Relaxed surfaces of CuPd2Pt2 (P-3m1)

Miller indices refer to the conventional cell with roughly a = 2.7 Å, c = 11.2 Å. A slab's termination, or an adsorbate's site, needn't be the most stable one. Unless it was free, the lattice is the bulk crystal's, which may come from another functional.

A (0001) slab (CuPd2Pt2), relaxed in r2SCAN:
5
Lattice="2.7282 0 0 -1.3641 2.3627 0 0 0 23.1243" pbc="T T F"
Pt 0 1.575 7.149
Pd 1.364 0.788 9.5
Cu 0 0 11.562
Pd 0 1.575 13.625
Pt 1.364 0.788 15.975

A (0001) slab with H2O added as an adsorbate (Cu7H2OPd14Pt14), relaxed in r2SCAN with the first 21 atoms held:
38
Lattice="-1.3641 7.0881 0 -6.8205 2.3627 0 0 0 23.1243" pbc="T T F"
Pt -2.728 1.575 5.899
Pt -6.82 3.938 5.899
Pt -4.092 3.938 5.899
Pt -1.364 3.938 5.899
Pt -5.456 6.3 5.899
Pt -2.728 6.3 5.899
Pt -6.82 8.663 5.899
Pd -1.364 0.788 8.25
Pd -5.456 3.15 8.25
Pd -2.728 3.15 8.25
Pd -6.82 5.513 8.25
Pd -4.092 5.513 8.25
Pd -1.364 5.513 8.25
Pd -5.456 7.876 8.25
Cu 0 0 10.312
Cu -4.092 2.363 10.312
Cu -1.364 2.363 10.312
Cu -5.456 4.725 10.312
Cu -2.728 4.725 10.312
Cu -6.82 7.088 10.312
Cu -4.092 7.088 10.312
Pd -2.725 1.573 12.401
Pd -6.825 3.938 12.391
Pd -4.094 3.939 12.352
Pd -1.368 3.941 12.368
Pd -5.461 6.3 12.368
Pd -2.73 6.305 12.394
Pd -6.82 8.664 12.368
Pt -1.38 0.795 14.722
Pt -5.447 3.157 14.709
Pt -2.75 3.171 14.71
Pt -6.834 5.535 14.72
Pt -4.109 5.503 14.708
Pt -1.358 5.511 14.723
Pt -5.48 7.869 14.717
O -1.209 0.747 17.082
H -0.431 1.319 17.159
H -2.223 6.935 17.154

A (0001) slab with NH3 added as an adsorbate (Cu7H3NPd14Pt14), relaxed in r2SCAN with the first 21 atoms held:
39
Lattice="-1.3641 7.0881 0 -6.8205 2.3627 0 0 0 23.1243" pbc="T T F"
Pt -2.728 1.575 5.899
Pt -6.82 3.938 5.899
Pt -4.092 3.938 5.899
Pt -1.364 3.938 5.899
Pt -5.456 6.3 5.899
Pt -2.728 6.3 5.899
Pt -6.82 8.663 5.899
Pd -1.364 0.788 8.25
Pd -5.456 3.15 8.25
Pd -2.728 3.15 8.25
Pd -6.82 5.513 8.25
Pd -4.092 5.513 8.25
Pd -1.364 5.513 8.25
Pd -5.456 7.876 8.25
Cu 0 0 10.312
Cu -4.092 2.363 10.312
Cu -1.364 2.363 10.312
Cu -5.456 4.725 10.312
Cu -2.728 4.725 10.312
Cu -6.82 7.088 10.312
Cu -4.092 7.088 10.312
Pd -1.364 3.938 12.344
Pd -2.727 1.576 12.362
Pd -6.815 3.934 12.409
Pd -4.099 3.935 12.409
Pd -5.458 6.301 12.362
Pd -2.728 6.299 12.362
Pd -6.82 8.67 12.409
Pt -1.387 0.773 14.72
Pt -2.699 3.154 14.71
Pt -6.838 5.537 14.71
Pt -4.093 5.54 14.72
Pt -1.376 5.486 14.71
Pt -5.432 7.863 14.72
Pt -5.456 3.15 14.766
N -5.456 3.15 16.864
H -5.611 2.2 17.184
H -4.556 3.492 17.184
H -6.202 3.759 17.184
